Relaxed structures from a DFT study of these cases:
- a Si dangling bond (backed by three C) with added F near the interface of SiO2 on 4H-SiC(1-100)
- a Si dangling bond (backed by three C) near the interface of SiO2 on 4H-SiC(1-100)

They can include metastable forms and reference structures, such as a clean host or a free molecule. Learned potentials proposed many of the starting structures, and made any amorphous part.

A periodic cell (C80FH4O69Si112, charge -1), relaxed in r2SCAN:
266
Lattice="12.3112 0 0 0 10.0772 0 -0.1149 0.7693 25.09" pbc="T T T"
C 4.613 7.196 0.147
Si 7.632 5.17 0.181
Si 4.537 5.281 0.166
C 7.768 7.075 0.198
C 1.498 7.188 0.229
H 3.042 10.035 0.167
Si 10.761 5.148 0.338
Si 1.486 5.297 0.303
C 10.75 7.04 0.362
C 6.082 4.58 1.04
Si 6.104 2.695 1.13
Si 12.303 2.654 1.148
Si 3.034 2.785 1.114
C 9.166 4.545 1.11
Si 3.063 7.767 1.127
Si 6.17 7.777 1.053
Si 9.194 2.7 1.215
C -0.002 4.541 1.163
C 3.039 4.68 1.167
Si 9.222 7.763 1.192
Si 12.289 7.764 1.177
C 3.051 9.635 1.19
C 12.242 9.642 1.183
C 6.175 9.66 1.152
C 9.201 9.658 1.17
Si 1.506 0.198 2.037
Si 4.599 0.21 2.019
C 1.533 2.091 2.017
C 4.557 2.107 1.99
Si 7.673 0.197 2.086
Si 10.732 0.19 2.091
C 7.644 2.092 2.053
C 10.753 2.085 2.058
C 6.156 7.122 2.848
Si 6.117 5.221 2.87
Si 9.192 5.215 2.903
Si 12.291 5.204 2.943
Si 3.049 5.253 2.935
C 3.059 7.142 2.908
C 9.217 7.113 2.937
C 12.293 7.105 2.931
Si 1.518 2.709 3.808
Si 4.577 2.714 3.793
Si 7.659 2.71 3.823
Si 10.75 2.706 3.826
C 1.517 4.599 3.831
C 4.583 4.605 3.782
C 7.661 4.599 3.776
C 10.737 4.593 3.805
Si 1.519 7.749 3.82
Si 7.674 7.745 3.808
Si 10.756 7.734 3.832
Si 4.607 7.761 3.781
C 1.505 9.637 3.813
C 4.6 9.647 3.796
C 7.676 9.631 3.837
C 10.744 9.623 3.845
Si 3.052 0.187 4.698
Si 6.13 0.195 4.707
Si 9.211 0.185 4.732
Si 12.286 0.187 4.721
C 3.042 2.084 4.683
C 6.118 2.083 4.671
C 9.214 2.083 4.701
C 12.288 2.085 4.704
Si 1.514 5.223 5.616
Si 4.592 5.247 5.56
Si 7.669 5.246 5.56
Si 10.741 5.223 5.595
C 1.511 7.116 5.597
C 4.593 7.14 5.561
C 7.683 7.135 5.579
C 10.757 7.112 5.599
C 6.128 4.664 6.371
Si 3.036 2.698 6.467
Si 6.126 2.711 6.458
Si 9.225 2.7 6.486
Si 12.28 2.709 6.488
C 3.06 4.599 6.494
C 9.209 4.599 6.48
C 12.274 4.597 6.495
Si -0.026 7.742 6.498
Si 3.054 7.743 6.476
Si 6.138 7.749 6.472
Si 9.222 7.746 6.484
C -0.027 9.631 6.494
C 3.037 9.616 6.469
C 6.135 9.632 6.476
C 9.23 9.619 6.495
C 4.528 2.021 7.297
C 7.731 2.028 7.323
Si 4.577 10.245 7.35
C 1.491 2.082 7.36
C 10.763 2.091 7.398
Si 1.51 10.264 7.375
Si 7.69 10.251 7.368
Si 10.755 10.269 7.396
F 6.115 3.375 8.221
Si 6.129 5.239 8.239
C 6.148 7.139 8.247
Si 3.046 5.239 8.297
Si 9.229 5.248 8.274
Si 12.267 5.227 8.286
C -0.034 7.122 8.286
C 3.057 7.132 8.264
C 9.223 7.138 8.262
Si 1.491 2.701 9.135
Si 4.596 2.705 9.092
Si 7.669 2.71 9.134
C 7.731 4.663 9.149
Si 4.624 7.734 9.15
C 4.595 9.613 9.133
Si 10.753 2.718 9.194
C 1.484 4.592 9.156
C 10.744 4.61 9.216
C 4.539 4.661 9.228
Si 1.516 7.75 9.153
Si 7.68 7.752 9.158
Si 10.735 7.758 9.182
C 1.501 9.634 9.16
C 7.686 9.633 9.156
C 10.761 9.644 9.181
C 3.042 2.046 9.934
C 6.11 2.015 10.049
C 9.211 2.082 10.043
Si 3.061 10.233 10.016
Si 6.13 10.246 10.027
C -0.013 2.104 10.117
Si -0.021 10.279 10.087
Si 9.219 10.281 10.056
Si 1.486 5.237 10.925
Si 7.667 5.252 10.874
C 1.521 7.13 10.936
Si 4.632 5.235 11.007
Si 10.72 5.261 11.027
C 4.665 7.125 10.954
C 7.684 7.147 10.958
C 10.714 7.156 10.996
Si 3.036 2.7 11.627
Si 6.071 2.667 11.75
Si 9.211 2.689 11.812
C 3.022 4.588 11.779
C 9.129 4.567 11.81
Si 3.11 7.702 11.788
Si -0.028 7.768 11.811
C 3.071 9.572 11.808
C 6.138 9.656 11.8
Si -0.014 2.758 11.934
C 6.211 4.552 11.882
C -0.043 4.654 11.939
Si 6.175 7.796 11.857
Si 9.179 7.824 11.883
C -0.019 9.63 11.889
C 9.224 9.698 11.852
C 4.509 2.09 12.624
C 1.608 2.054 12.665
C 7.61 2.115 12.669
C 10.74 2.091 12.733
Si 1.566 10.229 12.693
Si 4.589 10.274 12.671
Si 7.649 10.326 12.695
Si 10.763 10.297 12.796
O 8.712 4.936 13.191
O 3.266 6.929 13.249
O 12.24 7.111 13.319
Si 7.161 4.445 13.543
Si 2.976 5.336 13.474
O 6.391 7.47 13.489
O 8.987 7.56 13.521
Si 0.077 5.512 13.618
H 10.677 2.48 13.759
O 7.323 2.835 13.927
O 2.105 2.523 13.976
Si 3.749 2.776 14.144
H 4.611 9.815 14.078
O 1.55 5.255 14.228
O 1.71 9.726 14.232
O 7.618 9.707 14.213
Si 7.665 8.077 14.346
O 3.989 4.404 14.358
O 10.822 9.83 14.375
O 11.367 5.097 14.803
O 6.663 5.114 14.899
O 4.181 2.075 15.514
O 2.789 7.751 15.749
Si 1.752 9.005 15.669
O 7.658 7.794 15.945
Si 11.184 9.411 15.897
O 0.232 8.518 15.977
Si 11.312 4.686 16.361
Si 6.098 5.165 16.402
O 11.004 3.097 16.456
O 5.069 6.42 16.463
O 9.958 8.672 16.616
O 11.509 0.615 16.814
Si 3.982 7.537 16.835
O 2.267 10.102 16.764
Si 4.178 2.847 16.933
O 5.469 3.79 16.983
O 2.938 3.876 17.097
O 0.421 4.939 17.144
O 10.091 5.451 17.076
O 4.615 9.038 17.111
Si 8.507 8.346 17.246
O 7.383 5.283 17.334
Si 11.687 2.039 17.471
O 0.926 2.433 17.714
Si 3.572 10.159 17.734
Si 1.514 3.941 17.834
O 4.147 1.585 17.959
Si 8.787 5.539 18.03
O 7.771 9.637 17.961
O 3.245 7.107 18.221
O 8.685 7.149 18.365
O 11.026 2.156 18.936
O 8.91 4.366 19.166
O 3.171 9.596 19.205
O 1.792 4.348 19.371
Si 8.019 10.206 19.494
Si 3.33 8.016 19.562
O 9.596 9.801 19.61
O 7.89 1.789 19.779
O 4.818 7.78 20.14
Si 8.563 3.248 20.323
O 11.696 8.16 20.337
Si 11.28 2.163 20.537
O 2.087 7.592 20.478
O 7.016 9.318 20.47
Si 10.675 9.377 20.734
Si 1.2 4.346 20.873
O 0.198 3.084 21.02
O 11.545 10.718 21.037
O 9.902 2.781 21.113
O 0.376 5.739 21.067
Si 0.608 7.346 21.072
Si 6.111 8.068 21.063
O 6.935 6.675 21.224
O 7.779 4.179 21.435
O 2.44 4.153 21.931
O 9.674 8.98 21.93
Si 7.801 5.651 22.155
O 9.242 6.432 22.334
O 5.492 8.337 22.524
O 0.614 7.912 22.571
Si 9.376 7.897 23.06
O 2.94 8.966 23.103
Si 2.747 4.516 23.482
Si 1.411 8.799 23.643
Si 4.478 8.93 23.612
O 4.098 5.426 23.739
O 7.312 5.477 23.702
O 0.776 10.314 23.675
O 4.973 10.495 23.727
O 7.652 0.901 23.85
O 10.5 0.872 23.878
O 1.46 5.432 23.888
O 7.998 8.243 23.89
H 10.711 5.507 24.015
O 10.653 8.134 24.033
Si 11.988 1.042 24.559
Si 6.177 1.119 24.551
Si 9.076 1.208 24.595
O 2.86 3.266 24.551
O 5.965 2.73 24.735
O -0.089 2.662 24.752
O 9.088 2.831 24.799

A periodic cell (C80FH4O69Si112, charge +1), relaxed in r2SCAN:
266
Lattice="12.3112 0 0 0 10.0772 0 -0.1149 0.7693 25.09" pbc="T T T"
C 4.61 7.198 0.144
Si 7.63 5.172 0.173
Si 4.536 5.284 0.16
C 7.767 7.077 0.194
C 1.495 7.185 0.226
H 3.025 10.031 0.155
Si 10.76 5.146 0.335
Si 1.486 5.296 0.3
C 10.749 7.037 0.36
Si 6.168 7.78 1.035
Si 6.103 2.703 1.13
Si 12.303 2.653 1.148
Si 3.032 2.789 1.112
C 9.161 4.544 1.118
C 6.083 4.586 1.05
Si 3.058 7.767 1.109
C 6.172 9.666 1.146
Si 9.194 2.702 1.214
C -0.003 4.538 1.167
C 3.043 4.68 1.177
Si 9.221 7.761 1.182
Si 12.287 7.762 1.169
C 3.044 9.637 1.181
C 12.239 9.641 1.182
C 9.2 9.657 1.164
Si 1.501 0.197 2.028
Si 4.592 0.22 1.991
C 1.535 2.09 2.026
C 4.558 2.119 2.004
Si 7.675 0.2 2.062
Si 10.73 0.188 2.082
C 7.641 2.097 2.065
C 10.749 2.083 2.066
C 6.151 7.129 2.847
Si 6.117 5.23 2.862
Si 9.195 5.209 2.897
Si 12.29 5.201 2.937
Si 3.047 5.251 2.932
C 3.052 7.138 2.904
C 9.216 7.104 2.938
C 12.289 7.102 2.933
Si 4.591 7.777 3.746
Si 1.515 2.706 3.807
Si 4.569 2.712 3.802
Si 7.664 2.703 3.829
Si 10.751 2.702 3.825
C 1.519 4.595 3.837
C 4.6 4.615 3.816
C 7.649 4.599 3.802
C 10.735 4.589 3.811
Si 1.512 7.745 3.813
Si 7.677 7.746 3.781
Si 10.754 7.73 3.826
C 1.501 9.634 3.814
C 4.58 9.644 3.77
C 7.688 9.618 3.818
C 10.741 9.62 3.845
C 6.119 2.011 4.648
Si 6.126 10.21 4.62
Si 3.042 0.182 4.69
Si 9.214 0.178 4.725
Si 12.283 0.185 4.717
C 3.048 2.079 4.699
C 9.206 2.076 4.715
C 12.286 2.083 4.709
Si 7.737 5.316 5.537
Si 4.529 5.378 5.531
Si 1.508 5.218 5.611
Si 10.751 5.22 5.589
C 1.504 7.109 5.6
C 10.751 7.108 5.604
C 4.572 7.233 5.551
C 7.68 7.188 5.579
Si 6.117 2.022 6.469
Si 3.048 2.687 6.47
Si 9.21 2.697 6.484
Si 12.277 2.709 6.483
C 3.086 4.601 6.491
C 9.199 4.597 6.481
C 12.274 4.595 6.499
C 6.134 5.108 6.455
Si 12.279 7.741 6.503
Si 3.022 7.754 6.48
Si 6.132 7.805 6.475
Si 9.232 7.75 6.492
C 3.006 9.612 6.471
C 9.24 9.619 6.498
C 12.279 9.632 6.495
C 6.13 9.705 6.48
F 5.87 3.669 6.72
C 4.513 1.919 7.372
C 7.711 1.991 7.378
C 1.494 2.09 7.361
C 10.749 2.096 7.397
Si 4.503 10.166 7.408
Si 7.745 10.203 7.419
Si 1.491 10.271 7.383
Si 10.762 10.273 7.404
Si 3.056 5.235 8.283
Si 9.212 5.241 8.267
Si 12.264 5.233 8.285
Si 6.13 5.399 8.316
C -0.038 7.126 8.29
C 3.063 7.128 8.27
C 9.209 7.133 8.271
C 6.146 7.243 8.285
Si 1.486 2.708 9.136
Si 4.594 2.692 9.083
Si 7.653 2.709 9.126
C 4.623 4.608 9.143
C 7.643 4.612 9.078
Si 10.751 2.724 9.192
C 1.494 4.597 9.15
C 10.727 4.615 9.211
Si 1.511 7.751 9.163
Si 4.601 7.752 9.187
Si 7.695 7.777 9.192
Si 10.734 7.757 9.195
C 1.498 9.639 9.164
C 4.577 9.605 9.168
C 7.696 9.638 9.182
C 10.757 9.648 9.183
C 3.049 2.063 9.927
C 6.107 2.072 9.964
C 9.193 2.098 10.027
Si 3.044 10.241 10.038
Si 6.126 10.265 10.015
C -0.017 2.108 10.115
Si -0.024 10.281 10.1
Si 9.229 10.291 10.073
Si 1.483 5.242 10.926
Si 7.648 5.235 10.855
C 1.518 7.133 10.938
C 4.661 7.108 10.95
Si 4.645 5.218 10.994
Si 10.721 5.265 11.026
C 7.684 7.133 10.954
C 10.712 7.158 11.001
Si 3.033 2.707 11.63
Si 6.065 2.678 11.727
Si 9.21 2.692 11.808
C 3.033 4.593 11.751
C 9.123 4.565 11.779
Si 3.104 7.702 11.795
Si -0.03 7.772 11.823
C 3.069 9.574 11.813
C 6.137 9.677 11.777
Si -0.016 2.762 11.941
C 6.206 4.55 11.86
C -0.046 4.657 11.933
Si 6.173 7.802 11.852
Si 9.18 7.822 11.896
C -0.021 9.634 11.893
C 9.223 9.701 11.853
C 4.514 2.093 12.601
C 7.604 2.119 12.639
C 1.609 2.054 12.663
C 10.734 2.094 12.728
Si 1.563 10.227 12.712
Si 4.589 10.28 12.672
Si 7.649 10.332 12.692
Si 10.763 10.298 12.813
O 8.692 4.958 13.144
O 3.275 6.93 13.245
O 12.24 7.11 13.321
Si 7.153 4.455 13.535
Si 2.988 5.338 13.467
O 6.383 7.494 13.474
O 8.974 7.568 13.524
Si 0.076 5.512 13.628
H 10.664 2.489 13.752
O 7.309 2.841 13.889
O 2.123 2.528 13.961
Si 3.768 2.776 14.143
H 4.627 9.82 14.075
O 1.558 5.244 14.201
O 1.716 9.719 14.238
O 7.606 9.72 14.203
O 4.008 4.405 14.329
Si 7.654 8.09 14.358
O 10.822 9.826 14.377
O 11.369 5.09 14.802
O 6.646 5.129 14.873
O 4.209 2.074 15.499
O 2.791 7.74 15.748
Si 1.755 8.996 15.684
O 7.643 7.806 15.945
Si 11.183 9.405 15.91
O 0.23 8.512 15.972
Si 11.328 4.684 16.372
Si 6.109 5.165 16.399
O 11.014 3.096 16.453
O 5.075 6.413 16.46
O 9.947 8.668 16.607
O 11.512 0.613 16.811
Si 3.986 7.529 16.84
O 2.275 10.098 16.765
Si 4.199 2.838 16.932
O 5.488 3.784 16.968
O 2.954 3.861 17.082
O 0.449 4.934 17.125
O 10.122 5.458 17.096
O 4.621 9.03 17.102
O 7.423 5.271 17.281
Si 8.5 8.349 17.255
Si 11.695 2.037 17.473
O 0.935 2.426 17.708
Si 3.584 10.15 17.736
Si 1.532 3.93 17.827
O 4.167 1.574 17.949
Si 8.8 5.535 18.03
O 7.766 9.64 17.961
O 3.25 7.101 18.223
O 8.673 7.145 18.362
O 11.03 2.154 18.934
O 8.9 4.368 19.168
O 3.183 9.591 19.206
O 1.808 4.339 19.364
Si 8.019 10.208 19.495
Si 3.334 8.01 19.565
O 9.595 9.794 19.606
O 7.892 1.788 19.783
O 4.818 7.77 20.15
Si 8.566 3.244 20.324
O 11.694 8.153 20.335
Si 11.285 2.16 20.534
O 2.088 7.596 20.482
O 7.019 9.317 20.471
Si 10.677 9.374 20.727
Si 1.207 4.337 20.862
O 0.208 3.076 21.018
O 11.544 10.714 21.038
O 9.909 2.783 21.113
O 0.384 5.73 21.061
Si 0.607 7.337 21.062
Si 6.117 8.067 21.059
O 6.942 6.675 21.232
O 7.785 4.172 21.445
O 2.445 4.145 21.931
O 9.677 8.98 21.931
Si 7.803 5.644 22.153
O 9.243 6.423 22.356
O 5.504 8.342 22.529
O 0.608 7.896 22.57
Si 9.378 7.896 23.054
O 2.937 8.961 23.102
Si 2.75 4.506 23.474
Si 1.405 8.792 23.626
Si 4.476 8.932 23.596
O 4.1 5.418 23.747
O 7.306 5.472 23.707
O 0.777 10.309 23.677
O 4.96 10.502 23.731
O 7.646 0.908 23.845
O 10.499 0.876 23.876
O 1.465 5.419 23.898
O 8.005 8.255 23.898
H 10.703 5.489 24.018
O 10.655 8.134 24.037
Si 11.988 1.041 24.549
Si 6.171 1.127 24.535
Si 9.074 1.21 24.58
O 2.866 3.262 24.56
O 5.96 2.736 24.744
O -0.088 2.66 24.761
O 9.081 2.831 24.806

A periodic cell (C80FH4O69Si112, net moment 1 μB), relaxed in r2SCAN:
266
Lattice="12.3112 0 0 0 10.0772 0 -0.1149 0.7693 25.09" pbc="T T T"
C 4.615 7.197 0.145
Si 7.63 5.169 0.174
Si 4.536 5.282 0.159
C 7.772 7.074 0.19
C 1.498 7.189 0.226
H 3.043 10.036 0.163
Si 10.76 5.146 0.33
Si 1.487 5.298 0.297
C 10.75 7.039 0.355
C 6.083 4.582 1.039
Si 6.17 7.781 1.05
Si 6.104 2.697 1.125
Si 12.303 2.656 1.143
Si 3.034 2.788 1.108
C 9.166 4.546 1.108
Si 3.064 7.77 1.121
C 6.176 9.662 1.149
Si 9.194 2.702 1.21
C -0.002 4.543 1.16
C 3.04 4.682 1.166
Si 9.222 7.769 1.19
Si 12.29 7.769 1.173
C 3.051 9.637 1.187
C 12.242 9.645 1.18
C 9.202 9.66 1.167
Si 1.506 0.2 2.032
Si 4.6 0.212 2.013
C 1.534 2.093 2.016
C 4.558 2.109 1.989
Si 7.673 0.2 2.08
Si 10.732 0.193 2.086
C 7.644 2.094 2.052
C 10.753 2.087 2.057
C 6.157 7.125 2.846
Si 6.117 5.223 2.862
Si 9.192 5.217 2.896
Si 12.29 5.206 2.936
Si 3.049 5.255 2.93
C 3.059 7.144 2.907
C 9.217 7.115 2.934
C 12.293 7.107 2.929
Si 1.517 2.711 3.802
Si 4.576 2.716 3.787
Si 7.659 2.713 3.817
Si 10.75 2.709 3.82
C 1.517 4.6 3.83
C 4.584 4.607 3.782
C 7.662 4.602 3.775
C 10.737 4.596 3.804
Si 7.673 7.749 3.805
Si 10.756 7.738 3.829
Si 1.519 7.752 3.816
Si 4.607 7.764 3.777
C 1.505 9.639 3.811
C 4.601 9.65 3.794
C 7.677 9.634 3.835
C 10.744 9.626 3.843
Si 3.051 0.189 4.694
Si 6.129 0.198 4.703
Si 9.211 0.189 4.729
Si 12.286 0.19 4.717
C 3.043 2.086 4.683
C 6.118 2.086 4.671
C 9.213 2.087 4.7
C 12.288 2.087 4.703
Si 1.512 5.226 5.609
Si 4.59 5.249 5.554
Si 10.741 5.227 5.589
Si 7.669 5.251 5.553
C 1.511 7.118 5.597
C 4.594 7.142 5.561
C 7.684 7.138 5.578
C 10.757 7.116 5.599
C 6.13 4.667 6.374
Si 3.034 2.7 6.46
Si 6.124 2.714 6.452
Si 9.224 2.704 6.48
Si 12.28 2.711 6.482
C 3.06 4.6 6.493
C 9.209 4.603 6.479
C 12.274 4.599 6.495
Si -0.027 7.745 6.498
Si 3.053 7.745 6.475
Si 6.138 7.752 6.471
Si 9.22 7.75 6.483
C -0.027 9.633 6.494
C 3.037 9.618 6.469
C 6.136 9.635 6.475
C 9.23 9.624 6.494
C 4.529 2.023 7.3
C 7.731 2.033 7.326
Si 4.575 10.245 7.35
C 1.492 2.083 7.36
C 10.763 2.093 7.398
Si 1.508 10.265 7.375
Si 7.687 10.254 7.369
Si 10.754 10.272 7.397
F 6.111 3.379 8.226
Si 6.128 5.244 8.234
C 6.149 7.141 8.247
Si 3.043 5.242 8.29
Si 12.267 5.231 8.281
Si 9.229 5.253 8.267
C -0.034 7.124 8.286
C 3.057 7.132 8.265
C 9.223 7.14 8.263
Si 1.491 2.703 9.131
Si 4.593 2.708 9.089
Si 7.672 2.713 9.134
C 4.595 9.615 9.133
Si 10.755 2.72 9.189
C 1.484 4.592 9.158
C 10.743 4.611 9.219
C 4.54 4.663 9.229
C 7.735 4.661 9.155
Si 4.622 7.735 9.153
Si 1.515 7.751 9.156
Si 7.68 7.755 9.16
Si 10.735 7.76 9.185
C 1.502 9.635 9.161
C 7.687 9.636 9.157
C 10.761 9.646 9.182
C 3.044 2.046 9.938
C 9.214 2.083 10.044
Si 3.06 10.232 10.021
Si 6.129 10.245 10.031
C 6.118 2.017 10.054
C -0.011 2.104 10.119
Si -0.021 10.278 10.092
Si 9.22 10.282 10.06
Si 1.485 5.24 10.926
Si 7.668 5.261 10.876
C 1.52 7.131 10.938
Si 4.629 5.239 11.008
Si 10.722 5.265 11.025
C 4.665 7.128 10.956
C 7.684 7.15 10.959
C 10.713 7.157 10.997
Si 3.035 2.706 11.629
Si 6.063 2.673 11.75
Si 9.217 2.692 11.806
C 3.022 4.591 11.781
C 9.129 4.567 11.819
Si 3.107 7.703 11.794
Si -0.029 7.767 11.817
C 3.071 9.574 11.81
C 6.137 9.659 11.802
Si -0.016 2.761 11.932
C 6.216 4.552 11.886
C -0.044 4.653 11.941
Si 6.175 7.797 11.864
Si 9.179 7.825 11.889
C -0.019 9.63 11.892
C 9.225 9.7 11.855
C 4.508 2.092 12.628
C 1.611 2.051 12.676
C 7.614 2.115 12.682
C 10.74 2.089 12.738
Si 1.563 10.223 12.705
Si 4.588 10.275 12.679
Si 7.649 10.32 12.704
Si 10.763 10.293 12.807
O 8.717 4.934 13.195
O 3.266 6.931 13.251
O 12.236 7.109 13.321
Si 2.975 5.34 13.481
O 6.392 7.466 13.49
O 8.985 7.557 13.523
Si 7.164 4.452 13.553
Si 0.073 5.511 13.628
H 10.68 2.482 13.763
O 7.333 2.831 13.919
O 2.104 2.52 13.977
H 4.611 9.816 14.084
Si 3.749 2.779 14.155
O 1.548 5.252 14.227
O 1.713 9.716 14.236
O 7.616 9.702 14.217
O 3.991 4.407 14.356
Si 7.664 8.071 14.357
O 10.823 9.825 14.378
O 11.361 5.09 14.803
O 6.658 5.106 14.905
O 4.189 2.076 15.516
Si 1.752 8.997 15.679
O 2.788 7.742 15.752
O 7.655 7.787 15.95
Si 11.184 9.405 15.906
O 0.23 8.511 15.976
Si 11.311 4.681 16.367
Si 6.098 5.162 16.417
O 11.004 3.091 16.454
O 5.068 6.415 16.464
O 9.953 8.666 16.613
O 11.51 0.611 16.815
Si 3.981 7.531 16.843
O 2.267 10.098 16.766
Si 4.18 2.842 16.943
O 5.471 3.785 16.99
O 2.939 3.87 17.094
O 0.425 4.935 17.137
O 10.093 5.449 17.08
O 4.613 9.032 17.113
O 7.39 5.28 17.332
Si 8.506 8.342 17.255
Si 11.688 2.035 17.474
O 0.926 2.429 17.711
Si 3.571 10.152 17.741
Si 1.514 3.936 17.833
O 4.148 1.578 17.962
Si 8.791 5.534 18.038
O 7.768 9.633 17.96
O 3.244 7.1 18.226
O 8.685 7.145 18.371
O 11.026 2.154 18.937
O 8.911 4.362 19.17
O 3.167 9.589 19.209
O 1.791 4.346 19.369
Si 8.018 10.204 19.494
Si 3.327 8.009 19.568
O 9.595 9.796 19.606
O 7.89 1.785 19.779
O 4.815 7.776 20.145
Si 8.563 3.241 20.325
O 11.694 8.153 20.336
Si 11.281 2.158 20.538
O 2.085 7.587 20.485
O 7.017 9.315 20.469
Si 10.675 9.374 20.729
Si 1.198 4.342 20.871
O 0.2 3.079 21.022
O 11.546 10.713 21.036
O 9.902 2.775 21.117
O 0.373 5.733 21.07
Si 0.603 7.339 21.072
Si 6.113 8.065 21.06
O 6.937 6.672 21.223
O 7.779 4.172 21.438
O 2.441 4.15 21.928
O 9.673 8.979 21.927
Si 7.8 5.645 22.151
O 9.241 6.426 22.338
O 5.5 8.336 22.526
O 0.607 7.908 22.573
Si 9.374 7.894 23.051
O 2.941 8.961 23.099
Si 2.748 4.514 23.475
Si 1.411 8.798 23.635
Si 4.479 8.93 23.604
O 4.099 5.425 23.737
O 7.309 5.475 23.7
O 0.779 10.314 23.674
O 4.97 10.497 23.726
O 7.651 0.902 23.846
O 10.501 0.873 23.875
O 1.462 5.43 23.886
O 8.001 8.248 23.893
H 10.712 5.504 24.009
O 10.646 8.138 24.035
Si 6.176 1.122 24.543
O 2.861 3.266 24.55
Si 11.989 1.044 24.551
Si 9.076 1.211 24.586
O 5.964 2.732 24.733
O -0.088 2.664 24.75
O 9.088 2.833 24.797
